Relaxed surfaces of HfMo3C3 (Pm-3m)

Miller indices refer to the conventional cell with roughly a = 4.4 Å. A slab's termination, or an adsorbate's site, needn't be the most stable one. Unless it was free, the lattice is the bulk crystal's, which may come from another functional.

A (100) slab with N added as an adsorbate (C12Hf4Mo12N), relaxed in RPBE with the first 14 atoms held:
29
Lattice="4.3977 4.3977 0 -4.3977 4.3977 0 0 0 21.5965" pbc="T T F"
Hf 0 0 6.269
C 0 2.199 6.259
C -2.199 4.398 6.259
Hf 0 4.398 6.269
C 2.199 4.398 6.259
C 0 6.597 6.259
Mo -2.199 2.199 6.501
Mo 2.199 2.199 6.501
C 0 0 8.449
Mo 0 2.199 8.449
Mo -2.199 4.398 8.449
C 0 4.398 8.449
Mo 2.199 4.398 8.449
Mo 0 6.597 8.449
Hf 0 4.396 10.628
Hf 0 8.794 10.628
C -0.01 2.198 10.691
C -2.199 4.387 10.691
C 2.199 4.406 10.692
C 0.01 6.595 10.691
Mo 2.199 6.595 10.713
Mo -2.199 6.595 10.785
Mo 0.062 2.197 12.736
Mo 2.199 4.334 12.737
Mo -2.199 4.459 12.736
Mo -0.062 6.595 12.736
N -2.199 6.595 12.87
C 0 4.396 13.043
C 0 8.794 13.043
